Relaxed structures from a DFT study of these cases:
- the reaction benzotriazole → C6H4N3* + H* (by N-H scission) on bare Mo(110)
- the reaction benzotriazole → C6H4N3* + H* (by C-H scission) on bare Mo(110)
- the reaction benzotriazole → C6H5N3* (with its ring open) on bare Mo(110)
- benzotriazole adsorbed on bare Mo(110)

They can include metastable forms and reference structures, such as a clean host or a free molecule. Learned potentials proposed many of the starting structures, and made any amorphous part.

A slab (C6H5Mo64N3), relaxed in r2SCAN+rVV10 with the first 32 atoms held:
78
Lattice="10.8912 0 0 -3.6304 10.2683 0 0 0 27.5" pbc="T T F"
Mo 0.908 1.284 6
Mo 3.63 1.284 6
Mo 6.353 1.284 6
Mo 9.076 1.284 6
Mo 0 3.851 6
Mo 2.723 3.851 6
Mo 5.446 3.851 6
Mo 8.168 3.851 6
Mo -0.908 6.418 6
Mo 1.815 6.418 6
Mo 4.538 6.418 6
Mo 7.261 6.418 6
Mo -1.815 8.985 6
Mo 0.908 8.985 6
Mo 3.63 8.985 6
Mo 6.353 8.985 6
Mo 0 0 8.223
Mo 2.723 0 8.223
Mo 5.446 0 8.223
Mo 8.168 0 8.223
Mo -0.908 2.567 8.223
Mo 1.815 2.567 8.223
Mo 4.538 2.567 8.223
Mo 7.261 2.567 8.223
Mo -1.815 5.134 8.223
Mo 0.908 5.134 8.223
Mo 3.63 5.134 8.223
Mo 6.353 5.134 8.223
Mo -2.723 7.701 8.223
Mo 0 7.701 8.223
Mo 2.723 7.701 8.223
Mo 5.446 7.701 8.223
Mo 3.641 1.279 10.446
Mo 9.1 1.316 10.425
Mo 5.453 3.846 10.43
Mo 1.784 6.402 10.428
Mo 7.253 6.432 10.447
Mo 0.904 1.282 10.452
Mo 6.366 1.279 10.461
Mo -0.005 3.848 10.45
Mo 2.707 3.845 10.454
Mo 8.165 3.86 10.464
Mo -0.912 6.4 10.45
Mo 4.542 6.424 10.454
Mo -1.808 8.979 10.463
Mo 0.909 8.981 10.457
Mo 3.647 9.014 10.453
Mo 6.336 9.002 10.475
Mo 2.7 7.659 12.521
Mo 2.721 0.027 12.586
Mo 1.808 2.55 12.575
Mo -0.899 2.575 12.573
Mo 4.553 2.579 12.592
Mo 7.265 2.573 12.581
Mo 3.688 5.053 12.573
Mo 9.051 5.147 12.576
Mo 6.316 5.166 12.597
Mo 8.148 7.72 12.587
Mo 7.222 10.266 12.595
Mo 8.165 0.048 12.672
Mo 5.38 0.051 12.668
Mo 0.897 5.182 12.705
Mo 5.458 7.642 12.69
Mo -0.059 7.737 12.739
N 4.042 8.148 14.321
C 2.678 6.018 14.524
N 3.816 9.517 14.566
C 2.895 7.439 14.69
C 1.796 8.33 14.714
N 2.321 9.665 14.717
H 3.535 5.366 14.793
C 1.352 5.522 14.88
C 0.262 6.446 14.944
C 0.433 7.888 14.923
H -0.676 6.081 15.347
H 1.266 4.567 15.383
H -0.269 8.505 15.47
H 2.147 10.211 15.558

A slab (C6H5Mo64N3), relaxed in r2SCAN+rVV10 with the first 32 atoms held:
78
Lattice="10.8912 0 0 -3.6304 10.2683 0 0 0 27.5" pbc="T T F"
Mo 0.908 1.284 6
Mo 3.63 1.284 6
Mo 6.353 1.284 6
Mo 9.076 1.284 6
Mo 0 3.851 6
Mo 2.723 3.851 6
Mo 5.446 3.851 6
Mo 8.168 3.851 6
Mo -0.908 6.418 6
Mo 1.815 6.418 6
Mo 4.538 6.418 6
Mo 7.261 6.418 6
Mo -1.815 8.985 6
Mo 0.908 8.985 6
Mo 3.63 8.985 6
Mo 6.353 8.985 6
Mo 0 0 8.223
Mo 2.723 0 8.223
Mo 5.446 0 8.223
Mo 8.168 0 8.223
Mo -0.908 2.567 8.223
Mo 1.815 2.567 8.223
Mo 4.538 2.567 8.223
Mo 7.261 2.567 8.223
Mo -1.815 5.134 8.223
Mo 0.908 5.134 8.223
Mo 3.63 5.134 8.223
Mo 6.353 5.134 8.223
Mo -2.723 7.701 8.223
Mo 0 7.701 8.223
Mo 2.723 7.701 8.223
Mo 5.446 7.701 8.223
Mo 3.623 1.29 10.446
Mo 9.082 1.291 10.435
Mo 2.712 3.842 10.449
Mo 8.182 3.836 10.427
Mo 4.513 6.397 10.449
Mo 3.638 8.99 10.437
Mo 0.91 1.284 10.468
Mo 6.363 1.279 10.46
Mo 5.437 3.847 10.452
Mo 0.009 3.852 10.459
Mo -0.915 6.428 10.467
Mo 1.816 6.412 10.454
Mo 7.257 6.427 10.459
Mo -1.809 8.984 10.458
Mo 0.907 8.988 10.46
Mo 6.354 8.998 10.45
Mo 0.017 0.03 12.566
Mo 5.389 0.041 12.6
Mo -0.905 2.61 12.575
Mo 1.832 2.572 12.595
Mo 4.539 2.576 12.569
Mo 7.27 2.565 12.595
Mo 6.475 5.048 12.576
Mo -1.797 5.133 12.592
Mo 0.948 5.147 12.596
Mo -0.036 7.7 12.593
Mo 5.458 7.717 12.595
Mo -0.912 10.264 12.601
Mo 8.222 0.058 12.693
Mo 3.575 5.168 12.675
Mo 8.159 7.684 12.68
Mo 2.679 7.767 12.666
N 5.847 6.184 14.215
N 6.431 7.463 14.514
N 4.48 6.094 14.734
C 4.112 7.49 14.705
C 2.848 9.521 14.663
C 5.326 8.275 14.769
C 7.668 0.052 14.927
C 2.823 8.068 14.863
C 5.321 9.704 14.915
H 1.902 10.033 14.905
H 7.544 1.044 15.343
H 6.193 10.205 15.32
H 2.028 7.586 15.417
H 4.503 5.677 15.67

A slab (C6H5Mo64N3), relaxed in r2SCAN+rVV10 with the first 32 atoms held:
78
Lattice="10.8912 0 0 -3.6304 10.2683 0 0 0 27.5" pbc="T T F"
Mo 0.908 1.284 6
Mo 3.63 1.284 6
Mo 6.353 1.284 6
Mo 9.076 1.284 6
Mo 0 3.851 6
Mo 2.723 3.851 6
Mo 5.446 3.851 6
Mo 8.168 3.851 6
Mo -0.908 6.418 6
Mo 1.815 6.418 6
Mo 4.538 6.418 6
Mo 7.261 6.418 6
Mo -1.815 8.985 6
Mo 0.908 8.985 6
Mo 3.63 8.985 6
Mo 6.353 8.985 6
Mo 0 0 8.223
Mo 2.723 0 8.223
Mo 5.446 0 8.223
Mo 8.168 0 8.223
Mo -0.908 2.567 8.223
Mo 1.815 2.567 8.223
Mo 4.538 2.567 8.223
Mo 7.261 2.567 8.223
Mo -1.815 5.134 8.223
Mo 0.908 5.134 8.223
Mo 3.63 5.134 8.223
Mo 6.353 5.134 8.223
Mo -2.723 7.701 8.223
Mo 0 7.701 8.223
Mo 2.723 7.701 8.223
Mo 5.446 7.701 8.223
Mo 0.916 1.274 10.446
Mo 6.358 1.318 10.427
Mo -0.93 6.384 10.425
Mo 4.522 6.42 10.447
Mo 6.36 8.979 10.43
Mo 3.634 1.284 10.457
Mo 9.076 1.3 10.455
Mo 2.73 3.845 10.463
Mo 0 3.854 10.453
Mo 5.461 3.861 10.451
Mo 8.17 3.855 10.45
Mo 1.794 6.428 10.475
Mo 7.251 6.418 10.463
Mo -1.807 8.974 10.46
Mo 0.885 8.959 10.452
Mo 3.626 8.979 10.454
Mo 5.478 0.035 12.521
Mo -0.893 2.579 12.575
Mo 1.79 2.56 12.586
Mo 3.606 5.148 12.587
Mo 9.072 5.124 12.573
Mo 0.898 5.171 12.595
Mo 6.333 5.154 12.577
Mo 5.405 7.725 12.596
Mo 8.164 7.695 12.582
Mo 4.634 10.24 12.572
Mo 7.255 10.25 12.593
Mo 2.653 0.044 12.668
Mo 4.486 2.611 12.738
Mo 7.213 2.561 12.705
Mo -0.047 7.688 12.671
Mo 2.782 7.709 12.69
N 1.835 8.875 14.321
C 7.019 0.602 14.524
N 0.469 8.632 14.565
C 4.546 0.664 14.716
N -0.169 9.993 14.718
C 2.121 10.193 14.69
H 7.919 0.012 14.793
C 7.046 2.018 14.88
C 4.508 2.096 14.923
C 5.811 2.738 14.943
H 5.842 3.744 15.346
H 7.918 2.418 15.382
H 3.693 2.553 15.47
H -0.742 9.975 15.558

A slab (C6H5Mo64N3), relaxed in r2SCAN+rVV10 with the first 32 atoms held:
78
Lattice="10.8912 0 0 -3.6304 10.2683 0 0 0 27.5" pbc="T T F"
Mo 0.908 1.284 6
Mo 3.63 1.284 6
Mo 6.353 1.284 6
Mo 9.076 1.284 6
Mo 0 3.851 6
Mo 2.723 3.851 6
Mo 5.446 3.851 6
Mo 8.168 3.851 6
Mo -0.908 6.418 6
Mo 1.815 6.418 6
Mo 4.538 6.418 6
Mo 7.261 6.418 6
Mo -1.815 8.985 6
Mo 0.908 8.985 6
Mo 3.63 8.985 6
Mo 6.353 8.985 6
Mo 0 0 8.223
Mo 2.723 0 8.223
Mo 5.446 0 8.223
Mo 8.168 0 8.223
Mo -0.908 2.567 8.223
Mo 1.815 2.567 8.223
Mo 4.538 2.567 8.223
Mo 7.261 2.567 8.223
Mo -1.815 5.134 8.223
Mo 0.908 5.134 8.223
Mo 3.63 5.134 8.223
Mo 6.353 5.134 8.223
Mo -2.723 7.701 8.223
Mo 0 7.701 8.223
Mo 2.723 7.701 8.223
Mo 5.446 7.701 8.223
Mo 0.906 1.268 10.441
Mo 0.002 3.829 10.436
Mo 2.717 3.837 10.443
Mo 8.168 3.851 10.449
Mo 1.839 6.431 10.448
Mo 4.539 6.427 10.448
Mo -1.812 8.985 10.447
Mo 3.64 9.003 10.434
Mo 3.62 1.274 10.458
Mo 6.339 1.289 10.464
Mo 9.07 1.285 10.466
Mo 5.446 3.847 10.452
Mo -0.898 6.415 10.454
Mo 7.272 6.406 10.46
Mo 0.92 8.976 10.462
Mo 6.352 8.983 10.463
Mo 9.958 2.529 12.553
Mo 7.262 2.561 12.587
Mo 0.853 5.1 12.564
Mo 3.752 5.117 12.626
Mo 6.41 5.135 12.577
Mo 9.062 5.12 12.62
Mo -2.712 7.686 12.592
Mo -0.082 7.731 12.642
Mo 5.434 7.73 12.568
Mo -0.897 10.235 12.583
Mo -3.624 10.257 12.58
Mo 1.813 10.261 12.581
Mo 4.523 10.255 12.598
Mo 4.499 2.538 12.707
Mo 1.802 2.578 12.689
Mo 2.763 7.709 12.653
N 0.736 6.619 14.293
N 0.348 5.293 14.657
C 2.656 5.488 14.701
N 2.141 6.835 14.689
C 4.174 3.613 14.842
C 1.531 4.582 14.757
C 3.066 2.686 14.876
C 1.693 3.16 14.896
C 3.981 5.052 14.902
H 5.137 3.254 15.199
H 3.256 1.706 15.295
H 4.752 5.696 15.301
H 0.936 2.583 15.412
H 2.156 7.309 15.594

A slab (C6H5Mo64N3), relaxed in r2SCAN+rVV10 with the first 32 atoms held:
78
Lattice="10.8912 0 0 -3.6304 10.2683 0 0 0 27.5" pbc="T T F"
Mo 0.908 1.284 6
Mo 3.63 1.284 6
Mo 6.353 1.284 6
Mo 9.076 1.284 6
Mo 0 3.851 6
Mo 2.723 3.851 6
Mo 5.446 3.851 6
Mo 8.168 3.851 6
Mo -0.908 6.418 6
Mo 1.815 6.418 6
Mo 4.538 6.418 6
Mo 7.261 6.418 6
Mo -1.815 8.985 6
Mo 0.908 8.985 6
Mo 3.63 8.985 6
Mo 6.353 8.985 6
Mo 0 0 8.223
Mo 2.723 0 8.223
Mo 5.446 0 8.223
Mo 8.168 0 8.223
Mo -0.908 2.567 8.223
Mo 1.815 2.567 8.223
Mo 4.538 2.567 8.223
Mo 7.261 2.567 8.223
Mo -1.815 5.134 8.223
Mo 0.908 5.134 8.223
Mo 3.63 5.134 8.223
Mo 6.353 5.134 8.223
Mo -2.723 7.701 8.223
Mo 0 7.701 8.223
Mo 2.723 7.701 8.223
Mo 5.446 7.701 8.223
Mo 3.646 1.294 10.45
Mo 6.355 1.289 10.449
Mo 8.145 3.817 10.425
Mo 2.706 3.854 10.448
Mo 4.545 6.412 10.43
Mo 0.912 9.019 10.427
Mo 6.361 8.975 10.446
Mo 0.915 1.278 10.462
Mo 9.076 1.287 10.453
Mo -0.022 3.861 10.476
Mo 5.436 3.851 10.464
Mo -0.93 6.392 10.453
Mo 1.81 6.412 10.453
Mo 7.269 6.407 10.461
Mo -1.812 8.985 10.458
Mo 3.63 9.002 10.454
Mo 0.033 7.736 12.521
Mo 8.183 0.013 12.574
Mo -0.918 2.605 12.595
Mo 1.79 2.58 12.587
Mo 4.518 2.585 12.576
Mo 7.256 2.555 12.573
Mo 6.348 5.127 12.582
Mo 3.588 5.158 12.597
Mo 2.819 7.674 12.572
Mo 5.439 7.683 12.593
Mo 7.234 10.259 12.586
Mo 2.669 0.042 12.739
Mo 0.967 5.142 12.69
Mo 9.03 5.121 12.672
Mo 8.097 7.745 12.668
Mo 1.766 10.262 12.704
N 0.019 6.309 14.322
C 1.572 8.305 14.523
N -1.348 6.066 14.566
N -1.986 7.426 14.717
C 0.304 7.627 14.689
C -0.902 8.367 14.713
H 2.472 7.713 14.791
C 3.994 0.171 14.946
C 1.598 9.72 14.88
C -0.939 9.798 14.923
H 4.025 1.177 15.349
H 2.471 10.121 15.381
H -1.756 10.256 15.466
H -2.558 7.409 15.558

A slab (C6H5Mo64N3), relaxed in r2SCAN+rVV10 with the first 32 atoms held:
78
Lattice="10.8912 0 0 -3.6304 10.2683 0 0 0 27.5" pbc="T T F"
Mo 0.908 1.284 6
Mo 3.63 1.284 6
Mo 6.353 1.284 6
Mo 9.076 1.284 6
Mo 0 3.851 6
Mo 2.723 3.851 6
Mo 5.446 3.851 6
Mo 8.168 3.851 6
Mo -0.908 6.418 6
Mo 1.815 6.418 6
Mo 4.538 6.418 6
Mo 7.261 6.418 6
Mo -1.815 8.985 6
Mo 0.908 8.985 6
Mo 3.63 8.985 6
Mo 6.353 8.985 6
Mo 0 0 8.223
Mo 2.723 0 8.223
Mo 5.446 0 8.223
Mo 8.168 0 8.223
Mo -0.908 2.567 8.223
Mo 1.815 2.567 8.223
Mo 4.538 2.567 8.223
Mo 7.261 2.567 8.223
Mo -1.815 5.134 8.223
Mo 0.908 5.134 8.223
Mo 3.63 5.134 8.223
Mo 6.353 5.134 8.223
Mo -2.723 7.701 8.223
Mo 0 7.701 8.223
Mo 2.723 7.701 8.223
Mo 5.446 7.701 8.223
Mo 6.366 1.285 10.449
Mo 9.091 1.322 10.433
Mo 5.456 3.84 10.441
Mo -0.911 6.395 10.441
Mo 1.788 6.411 10.431
Mo 0.912 1.281 10.46
Mo 3.653 1.27 10.455
Mo -0.006 3.845 10.452
Mo 2.713 3.85 10.464
Mo 8.16 3.866 10.461
Mo 4.542 6.417 10.469
Mo 7.247 6.432 10.451
Mo -1.796 8.974 10.452
Mo 0.915 8.987 10.456
Mo 3.636 9.021 10.455
Mo 6.346 9.01 10.454
Mo 2.677 7.658 12.532
Mo 2.703 0.015 12.581
Mo 1.809 2.554 12.571
Mo 4.557 2.555 12.584
Mo 7.255 2.597 12.598
Mo 9.978 2.575 12.566
Mo 3.675 5.056 12.566
Mo 6.346 5.108 12.604
Mo 9.052 5.141 12.574
Mo 8.134 7.705 12.577
Mo -3.601 10.265 12.563
Mo 8.136 0.063 12.669
Mo 0.914 5.166 12.714
Mo 5.46 7.649 12.719
Mo -0.079 7.699 12.69
Mo 5.405 0.01 12.784
N 4.561 9.104 14.185
N 4.118 7.855 14.343
C 2.564 6.051 14.547
C 2.807 7.494 14.698
C 1.69 8.408 14.725
H 3.439 5.427 14.814
N 1.807 9.797 14.765
C 1.268 5.507 14.896
C 0.166 6.413 14.919
C 0.35 7.838 14.874
H -0.782 6.051 15.306
H 2.576 10.129 15.336
H 1.198 4.554 15.406
H -0.382 8.473 15.362

A slab (C6H5Mo64N3), relaxed in r2SCAN+rVV10 with the first 32 atoms held:
78
Lattice="10.8912 0 0 -3.6304 10.2683 0 0 0 27.5" pbc="T T F"
Mo 0.908 1.284 6
Mo 3.63 1.284 6
Mo 6.353 1.284 6
Mo 9.076 1.284 6
Mo 0 3.851 6
Mo 2.723 3.851 6
Mo 5.446 3.851 6
Mo 8.168 3.851 6
Mo -0.908 6.418 6
Mo 1.815 6.418 6
Mo 4.538 6.418 6
Mo 7.261 6.418 6
Mo -1.815 8.985 6
Mo 0.908 8.985 6
Mo 3.63 8.985 6
Mo 6.353 8.985 6
Mo 0 0 8.223
Mo 2.723 0 8.223
Mo 5.446 0 8.223
Mo 8.168 0 8.223
Mo -0.908 2.567 8.223
Mo 1.815 2.567 8.223
Mo 4.538 2.567 8.223
Mo 7.261 2.567 8.223
Mo -1.815 5.134 8.223
Mo 0.908 5.134 8.223
Mo 3.63 5.134 8.223
Mo 6.353 5.134 8.223
Mo -2.723 7.701 8.223
Mo 0 7.701 8.223
Mo 2.723 7.701 8.223
Mo 5.446 7.701 8.223
Mo 6.363 1.322 10.419
Mo 8.171 3.858 10.447
Mo -0.928 6.385 10.428
Mo 0.879 8.96 10.446
Mo 6.361 8.974 10.43
Mo 0.925 1.264 10.459
Mo 3.632 1.288 10.456
Mo 9.077 1.3 10.458
Mo 2.735 3.843 10.458
Mo -0.003 3.85 10.457
Mo 5.463 3.86 10.451
Mo 1.797 6.426 10.475
Mo 4.518 6.421 10.453
Mo 7.249 6.42 10.465
Mo -1.81 8.972 10.46
Mo 3.633 8.974 10.452
Mo 5.51 0.038 12.468
Mo 1.809 2.545 12.601
Mo 9.975 2.587 12.593
Mo 3.602 5.136 12.581
Mo 9.072 5.112 12.574
Mo 0.891 5.163 12.593
Mo 6.336 5.156 12.574
Mo 5.406 7.727 12.596
Mo 8.151 7.697 12.579
Mo -3.622 10.246 12.608
Mo 4.628 10.24 12.571
Mo 2.723 0.002 12.709
Mo 4.479 2.612 12.735
Mo 7.212 2.558 12.713
Mo -0.047 7.663 12.655
Mo 2.769 7.706 12.7
H 0.371 1.668 13.711
N 1.781 8.891 14.342
C 6.984 0.615 14.505
N 0.4 8.754 14.489
C 2.08 10.209 14.668
H 7.883 0.026 14.785
C 4.486 0.641 14.8
N -0.185 10.007 14.753
C 7.002 2.025 14.886
C 4.468 2.081 14.943
C 5.761 2.728 14.977
H 7.874 2.424 15.391
H 3.63 2.56 15.435
H 5.789 3.738 15.369

A slab (C6H5Mo64N3), relaxed in r2SCAN+rVV10 with the first 32 atoms held:
78
Lattice="10.8912 0 0 -3.6304 10.2683 0 0 0 27.5" pbc="T T F"
Mo 0.908 1.284 6
Mo 3.63 1.284 6
Mo 6.353 1.284 6
Mo 9.076 1.284 6
Mo 0 3.851 6
Mo 2.723 3.851 6
Mo 5.446 3.851 6
Mo 8.168 3.851 6
Mo -0.908 6.418 6
Mo 1.815 6.418 6
Mo 4.538 6.418 6
Mo 7.261 6.418 6
Mo -1.815 8.985 6
Mo 0.908 8.985 6
Mo 3.63 8.985 6
Mo 6.353 8.985 6
Mo 0 0 8.223
Mo 2.723 0 8.223
Mo 5.446 0 8.223
Mo 8.168 0 8.223
Mo -0.908 2.567 8.223
Mo 1.815 2.567 8.223
Mo 4.538 2.567 8.223
Mo 7.261 2.567 8.223
Mo -1.815 5.134 8.223
Mo 0.908 5.134 8.223
Mo 3.63 5.134 8.223
Mo 6.353 5.134 8.223
Mo -2.723 7.701 8.223
Mo 0 7.701 8.223
Mo 2.723 7.701 8.223
Mo 5.446 7.701 8.223
Mo 0.91 1.278 10.445
Mo 6.374 1.311 10.428
Mo 8.171 3.862 10.438
Mo -0.928 6.384 10.419
Mo 4.523 6.421 10.447
Mo 0.879 8.953 10.437
Mo 6.357 8.982 10.442
Mo 3.626 1.288 10.451
Mo 9.076 1.3 10.458
Mo 2.73 3.848 10.464
Mo -0.001 3.853 10.45
Mo 5.457 3.863 10.456
Mo 1.796 6.427 10.472
Mo 7.255 6.417 10.462
Mo -1.805 8.974 10.464
Mo 3.624 8.985 10.463
Mo 5.442 0.073 12.486
Mo 1.788 2.546 12.58
Mo 9.977 2.561 12.574
Mo 6.339 5.145 12.568
Mo 9.074 5.125 12.566
Mo 0.897 5.173 12.588
Mo 3.611 5.158 12.592
Mo -2.697 7.679 12.598
Mo 5.397 7.74 12.63
Mo 7.243 10.247 12.631
Mo 2.669 0.052 12.666
Mo 4.466 2.631 12.74
Mo 7.204 2.566 12.668
Mo -0.039 7.695 12.666
Mo 2.793 7.706 12.679
Mo 4.629 10.226 12.669
H 6.919 8.582 13.72
C 7.019 0.586 14.292
N 1.832 8.865 14.259
N 0.485 8.616 14.566
C 2.152 10.183 14.615
C 4.566 0.639 14.729
N -0.148 9.974 14.732
C 7.058 1.963 14.807
C 4.549 2.061 14.962
C 5.844 2.685 15.015
H 7.974 2.348 15.241
H 5.894 3.68 15.442
H 3.71 2.533 15.457
H -0.73 9.949 15.567
